Relaxed surfaces of SrHgSn (P63mc)

Miller indices refer to the conventional cell with roughly a = 4.9 Å, c = 8.2 Å. A slab's termination, or an adsorbate's site, needn't be the most stable one. Unless it was free, the lattice is the bulk crystal's, which may come from another functional.

A (10-12) slab (10 Hg, 10 Sn and 10 Sr atoms), relaxed in r2SCAN+rVV10 with the first 8 atoms held:
30
Lattice="4.9205 0 0 0 11.7966 0 0 0 28.6574" pbc="T T F"
Hg 2.46 11.157 12.118
Sn 2.46 8.636 13.593
Hg 0 3.206 14.083
Sr 2.46 5.369 14.288
Sr 0 11.267 14.288
Sn 2.46 1.711 14.575
Hg 0 8.078 15.065
Sn 0 5.557 16.539
Sn 2.46 2.917 7.633
Sr 0 5.305 8.138
Sr 2.46 11.363 8.347
Sn 2.46 7.694 8.427
Hg 0 9.109 8.545
Hg 0 2.071 8.852
Sn 0 11.551 10.643
Hg 2.46 6.16 10.945
Sr 2.46 2.497 11.181
Sr 0 8.236 11.489
Sn 0 4.755 11.624
Hg 2.46 0.184 17.167
Sr 0 2.337 17.184
Sr 2.46 8.202 17.162
Sn 0 10.445 17.574
Hg 2.46 5.026 18.09
Sn 2.46 2.394 19.504
Hg 0 8.27 19.587
Sr 0 4.816 20.331
Sr 2.46 10.701 20.269
Hg 0 1.011 20.452
Sn 2.46 7.114 20.478

A (10-12) slab (20 Hg, 20 Sn and 20 Sr atoms), relaxed in r2SCAN+rVV10 with the first 26 atoms held:
60
Lattice="9.841 0 0 0 11.7966 0 0 0 30.1316" pbc="T T F"
Sn 2.46 8.636 12.12
Sn 7.381 8.636 12.12
Hg 0 3.206 12.611
Hg 4.92 3.206 12.611
Sr 2.46 5.369 12.816
Sr 7.381 5.369 12.816
Sr 0 11.267 12.816
Sr 4.92 11.267 12.816
Sn 2.46 1.711 13.103
Sn 7.381 1.711 13.103
Hg 0 8.078 13.593
Hg 4.92 8.078 13.593
Sn 0 5.557 15.067
Sn 4.92 5.557 15.067
Hg 2.46 0.128 15.557
Hg 7.381 0.128 15.557
Sr 0 2.29 15.762
Sr 4.92 2.29 15.762
Sr 2.46 8.188 15.762
Sr 7.381 8.188 15.762
Sn 0 10.429 16.049
Sn 4.92 10.429 16.049
Hg 2.46 5 16.539
Hg 7.381 5 16.539
Sn 2.46 2.478 18.013
Sn 7.381 2.478 18.013
Hg 0.002 2.609 7.326
Sn 4.918 11.716 9.098
Sn 0.002 0.161 9.459
Sr 2.565 2.395 9.621
Sr 7.276 2.393 9.622
Hg 2.44 6.17 9.823
Hg 7.402 6.17 9.822
Sr 4.922 8.389 9.816
Sr -0.001 8.464 9.843
Sn 0 4.693 10.013
Sn 4.921 4.762 10.038
Hg 2.527 11.021 10.493
Hg 7.314 11.016 10.485
Hg 4.928 8.934 18.612
Hg 9.834 8.932 18.612
Sr 0.001 5.105 18.65
Sr 4.919 5.103 18.653
Sr 2.46 11.04 18.731
Sr 7.381 11.081 18.671
Sn 2.461 7.393 19.05
Sn 7.38 7.379 19.02
Hg 4.934 1.893 19.563
Hg 9.827 1.899 19.567
Sn 0.051 11.119 21.036
Sn 4.869 11.119 21.037
Hg 2.461 5.275 21.108
Hg 7.38 5.252 21.09
Sr 4.963 7.727 21.645
Sr 9.798 7.725 21.643
Sr 2.461 1.785 21.824
Sr 7.38 1.802 21.801
Hg 7.381 9.906 21.871
Sn 0.006 4.104 21.976
Sn 4.914 4.107 21.983

A (0001) slab (4 Hg, 4 Sn and 4 Sr atoms), relaxed in r2SCAN+rVV10 with the first 4 atoms held:
12
Lattice="4.9205 0 0 -2.4602 4.2613 0 0 0 30.0696" pbc="T T F"
Sn 0 2.841 13.535
Hg 2.46 1.42 14.213
Sr 0 0 15.856
Sn 2.46 1.42 17.613
Sr 0 0 7.741
Sn 2.46 1.42 9.376
Hg 0 2.841 10.204
Sr 0 0 11.792
Hg 0 2.841 18.406
Sr 0 0 19.957
Sn 0 2.841 21.656
Hg 2.46 1.42 21.818

A (10-13) slab (10 Hg, 10 Sn and 10 Sr atoms), relaxed in r2SCAN+rVV10 with the first 12 atoms held:
30
Lattice="4.9205 0 0 2.4602 15.1642 0 0 0 26.4781" pbc="T T F"
Sr 2.46 0.785 11.185
Hg 4.92 12.671 11.328
Hg 2.46 4.49 11.71
Sn 4.92 2.928 11.902
Sr 4.92 6.571 12.331
Sn 4.92 9.911 12.284
Sr 2.46 12.357 13.477
Hg 2.46 9.078 13.62
Hg 4.92 0.898 14.002
Sn 4.92 14.5 14.194
Sr 2.46 2.979 14.623
Sn 2.46 6.319 14.576
Sn 2.46 1.886 7.72
Sr 4.92 13.769 7.865
Sr 4.92 4.13 8.597
Hg 4.92 0.866 8.863
Sn 2.46 6.351 9.438
Hg 4.92 7.793 9.4
Sr 2.46 9.903 10.023
Sn 2.46 13.288 9.953
Sr 4.92 8.766 15.782
Hg 4.92 12.165 15.937
Hg 4.92 5.534 16.044
Sn 2.46 10.856 16.566
Sn 4.92 2.695 16.87
Sr 2.46 14.38 16.975
Hg 2.46 1.175 17.603
Hg 2.46 8.315 18.087
Sr 2.46 4.845 18.191
Sn 4.92 7.03 18.71

A (20-23) slab (14 Hg, 14 Sn and 14 Sr atoms), relaxed in r2SCAN+rVV10 with the first 15 atoms held:
42
Lattice="4.9205 0 0 2.4602 20.7252 0 0 0 26.3007" pbc="T T F"
Hg 2.46 19.123 11.158
Hg 4.92 3.36 11.438
Sn 4.92 12.751 11.579
Sr 2.46 15.455 11.893
Sn 4.92 17.713 11.858
Sr 4.92 9.616 12.731
Hg 2.46 7.447 12.836
Hg 2.46 12.409 13.115
Sn 4.92 1.074 13.256
Sn 4.92 6.037 13.535
Sr 2.46 3.778 13.57
Sr 2.46 18.665 14.408
Hg 4.92 16.495 14.513
Hg 2.46 0.732 14.792
Sn 2.46 10.123 14.933
Hg 2.46 6.097 7.596
Sr 4.92 3.219 7.777
Hg 2.46 1.062 8.142
Sn 2.46 15.605 8.311
Sr 4.92 17.987 8.299
Sn 2.46 20.337 8.398
Sr 2.46 12.319 9.307
Hg 4.92 10.11 9.679
Hg 4.92 14.973 9.675
Sn 2.46 8.689 9.891
Sn 2.46 3.776 9.951
Sr 4.92 6.443 10.119
Sr 2.46 0.528 11.178
Sr 4.92 12.709 15.209
Sn 2.46 15.062 15.235
Sr 2.46 6.881 16.035
Hg 4.92 9.516 16.446
Hg 4.92 4.762 16.659
Sn 4.92 19.138 16.672
Sn 2.46 3.31 16.928
Sr 4.92 1.055 17.054
Hg 2.46 13.188 17.553
Hg 2.46 17.894 17.733
Sr 4.92 15.731 17.842
Sn 4.92 7.321 18.347
Sn 4.92 12.232 18.636
Sr 2.46 9.881 18.735
